Relaxed structures: Pm-3m RbCaF3(110) on R-3m CuInO2(01-12)

3 cells of RbCaF3(110) on 4 of CuInO2(01-12), with [1-10] along [01-1-1]; the film is strained by −0.9% and −2.9% in the plane and +2.0% along its normal. The learned potential PET-MAD placed the film on the substrate, for up to three pairs of terminations. DFT then relaxed up to 6 Å on each side of the interface, with the rest of the substrate held and the rest of the film rigid, and the same atoms of each slab alone.

The interface (18 Ca, 36 Cu, 54 F, 36 In, 72 O and 18 Rb atoms), relaxed in r2SCAN+rVV10:
234
Lattice="0 6.0915 0 -13.1971 0 0 0 0 56" pbc="T T F"
O -9.898 0.641 6.893
O -6.599 0.641 6.893
O -3.299 0.641 6.893
O 0 0.641 6.893
In -11.548 1.771 7.494
In -8.248 1.771 7.494
In -4.949 1.771 7.494
In -1.65 1.771 7.494
Cu -9.897 5.005 7.489
Cu -6.598 5.005 7.489
Cu -3.299 5.005 7.489
Cu 0.001 5.005 7.489
O -9.897 3.211 7.916
O -6.598 3.211 7.916
O -3.299 3.211 7.916
O 0.001 3.211 7.916
O -11.548 1.597 9.642
O -8.248 1.597 9.642
O -4.949 1.597 9.642
O -1.65 1.597 9.642
In -9.898 2.924 10.105
In -6.599 2.924 10.105
In -3.3 2.924 10.105
In 0 2.924 10.105
Cu -11.545 5.954 10.205
Cu -8.246 5.954 10.205
Cu -4.947 5.954 10.205
Cu -1.647 5.954 10.205
O -11.548 4.205 10.699
O -8.248 4.205 10.699
O -4.949 4.205 10.699
O -1.65 4.205 10.699
O -9.898 2.47 12.252
O -6.599 2.47 12.252
O -3.299 2.47 12.252
O 0 2.47 12.252
Cu -9.898 0.731 12.825
Cu -6.599 0.731 12.825
Cu -3.299 0.731 12.825
Cu 0 0.731 12.825
In -11.547 3.776 12.825
In -8.248 3.776 12.825
In -4.949 3.776 12.825
In -1.65 3.776 12.825
O -9.898 5.083 13.397
O -6.599 5.083 13.397
O -3.299 5.083 13.397
O 0 5.083 13.397
O -11.547 3.364 14.966
O -8.248 3.364 14.966
O -4.949 3.364 14.966
O -1.65 3.364 14.966
Cu -11.547 1.624 15.539
Cu -8.248 1.624 15.539
Cu -4.949 1.624 15.539
Cu -1.65 1.624 15.539
In -9.898 4.67 15.539
In -6.599 4.67 15.539
In -3.299 4.67 15.539
In 0 4.67 15.539
O -11.547 5.976 16.111
O -8.248 5.976 16.111
O -4.949 5.976 16.111
O -1.65 5.976 16.111
O -9.898 4.257 17.68
O -6.599 4.257 17.68
O -3.299 4.257 17.68
O 0 4.257 17.68
Cu -9.898 2.518 18.253
Cu -6.599 2.518 18.253
Cu -3.299 2.518 18.253
Cu 0 2.518 18.253
In -11.547 5.563 18.253
In -8.248 5.563 18.253
In -4.949 5.563 18.253
In -1.65 5.563 18.253
O -9.898 0.778 18.825
O -6.599 0.778 18.825
O -3.299 0.778 18.825
O 0 0.778 18.825
O -11.547 5.151 20.394
O -8.248 5.151 20.394
O -4.949 5.151 20.394
O -1.65 5.151 20.394
In -9.898 0.365 20.967
In -6.599 0.365 20.967
In -3.299 0.365 20.967
In 0 0.365 20.967
Cu -11.547 3.411 20.967
Cu -8.248 3.411 20.967
Cu -4.949 3.411 20.967
Cu -1.65 3.411 20.967
O -11.547 1.672 21.539
O -8.248 1.672 21.539
O -4.949 1.672 21.539
O -1.65 1.672 21.539
O -9.898 6.044 23.108
O -6.599 6.044 23.108
O -3.299 6.044 23.108
O 0 6.044 23.108
In -11.547 1.259 23.681
In -8.248 1.259 23.681
In -4.949 1.259 23.681
In -1.65 1.259 23.681
Cu -9.898 4.304 23.681
Cu -6.599 4.304 23.681
Cu -3.299 4.304 23.681
Cu 0 4.304 23.681
O -9.898 2.565 24.253
O -6.599 2.565 24.253
O -3.299 2.565 24.253
O 0 2.565 24.253
O -11.547 0.784 25.803
O -8.223 0.821 25.812
O -1.674 0.821 25.812
O -4.949 0.879 25.808
Cu -4.949 5.236 26.336
In -9.89 2.086 26.384
In -0.007 2.085 26.383
In -6.594 2.163 26.394
In -3.303 2.163 26.394
Cu -11.547 5.133 26.373
Cu -8.255 5.174 26.38
Cu -1.642 5.174 26.38
O -11.547 3.379 26.918
O -8.267 3.433 26.946
O -1.63 3.433 26.945
O -4.949 3.513 26.899
O -9.855 1.606 28.511
O -0.042 1.605 28.51
O -6.508 1.814 28.533
O -3.389 1.814 28.533
Cu -6.576 0.033 29.011
Cu -3.32 0.032 29.011
In -11.547 2.916 29.037
In -4.948 3.329 29.037
Cu -13.17 5.905 28.976
Cu -9.924 5.905 28.977
In -8.271 3.057 29.087
In -1.626 3.056 29.086
O -13.123 4.212 29.691
O -9.972 4.213 29.692
O -6.667 4.42 29.69
O -3.229 4.42 29.69
F -11.546 2.05 31.013
F -7.71 2.171 30.969
F -2.185 2.17 30.968
F -4.947 3.711 31.914
Ca -11.545 4.045 32.05
Ca -7.17 4.035 32.071
Ca -2.723 4.034 32.07
Rb -4.946 1.013 32.172
Rb -9.449 0.968 32.456
Rb -0.445 0.968 32.456
F -9.343 4.18 32.556
F -0.55 4.179 32.556
F -6.951 5.731 33.486
F -2.941 5.73 33.486
F -11.545 5.646 33.611
F -11.544 2.639 33.811
F -7.034 2.68 33.829
F -2.859 2.679 33.829
F -9.332 0.942 35.307
F -0.56 0.942 35.307
Ca -11.545 0.989 35.3
Ca -7.122 0.992 35.273
Ca -2.77 0.992 35.273
Rb -9.366 4.01 35.346
Rb -0.526 4.01 35.346
F -4.946 0.947 35.406
Rb -4.946 4.024 35.362
F -11.545 2.504 36.876
F -7.146 2.504 36.876
F -2.747 2.504 36.876
F -11.545 5.549 36.876
F -7.146 5.549 36.876
F -2.747 5.549 36.876
Rb -9.345 0.981 38.477
Rb -4.946 0.981 38.477
Rb -0.547 0.981 38.477
Ca -11.545 4.027 38.477
F -9.345 4.027 38.477
Ca -7.146 4.027 38.477
F -4.946 4.027 38.477
Ca -2.747 4.027 38.477
F -0.547 4.027 38.477
F -11.545 2.504 40.078
F -7.146 2.504 40.078
F -2.747 2.504 40.078
F -11.545 5.549 40.078
F -7.146 5.549 40.078
F -2.747 5.549 40.078
Ca -11.545 0.981 41.679
F -9.345 0.981 41.679
Ca -7.146 0.981 41.679
F -4.946 0.981 41.679
Ca -2.747 0.981 41.679
F -0.547 0.981 41.679
Rb -9.345 4.027 41.679
Rb -4.946 4.027 41.679
Rb -0.547 4.027 41.679
F -11.545 2.504 43.28
F -7.146 2.504 43.28
F -2.747 2.504 43.28
F -11.545 5.549 43.28
F -7.146 5.549 43.28
F -2.747 5.549 43.28
Rb -9.344 1.002 44.809
Rb -4.945 1.002 44.809
Rb -0.545 1.002 44.809
Ca -11.542 4.036 44.896
F -9.343 4.008 44.871
Ca -7.143 4.036 44.896
F -4.944 4.008 44.871
Ca -2.744 4.036 44.896
F -0.545 4.008 44.871
F -11.549 5.801 46.249
F -7.15 5.801 46.249
F -2.751 5.801 46.249
F -11.544 2.627 46.633
F -7.145 2.627 46.633
F -2.746 2.627 46.633
Rb -9.343 4.073 47.924
Rb -4.944 4.073 47.924
Rb -0.545 4.073 47.924
Ca -11.539 0.895 48.082
Ca -7.14 0.895 48.082
Ca -2.741 0.895 48.082
F -9.341 1.254 48.223
F -4.941 1.254 48.223
F -0.542 1.254 48.223
F -11.543 5.1 49.097
F -7.144 5.1 49.097
F -2.745 5.1 49.097

The strained slab of Pm-3m RbCaF3(110) alone (18 Ca, 54 F and 18 Rb atoms), relaxed in r2SCAN+rVV10:
90
Lattice="0 6.0915 0 -13.1971 0 0 0 0 32" pbc="T T F"
F -11.542 1.967 7.014
F -7.142 1.968 7.011
F -2.745 1.967 7.013
F -9.343 4.179 7.92
F -4.942 4.179 7.924
F -0.544 4.192 7.902
Ca -11.544 3.852 8.014
Ca -7.143 3.851 8.015
Ca -2.74 3.852 8.014
Rb -9.342 0.946 8.153
Rb -4.944 0.947 8.156
Rb -0.545 0.95 8.161
F -11.54 5.584 9.461
F -7.144 5.586 9.46
F -2.745 5.584 9.462
F -11.553 2.675 9.855
F -7.141 2.675 9.855
F -2.727 2.673 9.855
Ca -11.542 0.9 11.191
F -9.342 0.877 11.216
Ca -7.142 0.9 11.192
F -4.942 0.878 11.215
Ca -2.742 0.9 11.192
F -0.543 0.865 11.228
Rb -9.344 3.965 11.281
Rb -4.939 3.962 11.281
Rb -0.541 3.962 11.301
F -11.542 2.414 12.807
F -7.143 2.414 12.807
F -2.744 2.414 12.807
F -11.542 5.459 12.807
F -7.143 5.459 12.807
F -2.744 5.459 12.807
Rb -9.342 0.891 14.408
Rb -4.943 0.891 14.408
Rb -0.544 0.891 14.408
Ca -11.542 3.937 14.408
F -9.342 3.937 14.408
Ca -7.143 3.937 14.408
F -4.943 3.937 14.408
Ca -2.744 3.937 14.408
F -0.544 3.937 14.408
F -11.542 2.414 16.009
F -7.143 2.414 16.009
F -2.744 2.414 16.009
F -11.542 5.459 16.009
F -7.143 5.459 16.009
F -2.744 5.459 16.009
Ca -11.542 0.891 17.61
F -9.342 0.891 17.61
Ca -7.143 0.891 17.61
F -4.943 0.891 17.61
Ca -2.744 0.891 17.61
F -0.544 0.891 17.61
Rb -9.342 3.937 17.61
Rb -4.943 3.937 17.61
Rb -0.544 3.937 17.61
F -11.542 2.414 19.211
F -7.143 2.414 19.211
F -2.744 2.414 19.211
F -11.542 5.459 19.211
F -7.143 5.459 19.211
F -2.744 5.459 19.211
Rb -9.341 0.912 20.741
Rb -4.942 0.912 20.741
Rb -0.542 0.912 20.741
Ca -11.539 3.946 20.827
F -9.34 3.919 20.803
Ca -7.14 3.946 20.827
F -4.941 3.919 20.803
Ca -2.741 3.946 20.827
F -0.542 3.919 20.803
F -11.546 5.712 22.18
F -7.147 5.712 22.18
F -2.748 5.712 22.18
F -11.541 2.537 22.564
F -7.142 2.537 22.564
F -2.743 2.537 22.564
Rb -9.34 3.983 23.855
Rb -4.941 3.983 23.855
Rb -0.542 3.983 23.855
Ca -11.536 0.805 24.013
Ca -7.137 0.805 24.013
Ca -2.738 0.805 24.013
F -9.338 1.164 24.154
F -4.938 1.164 24.154
F -0.539 1.164 24.154
F -11.54 5.01 25.028
F -7.141 5.01 25.028
F -2.742 5.01 25.028
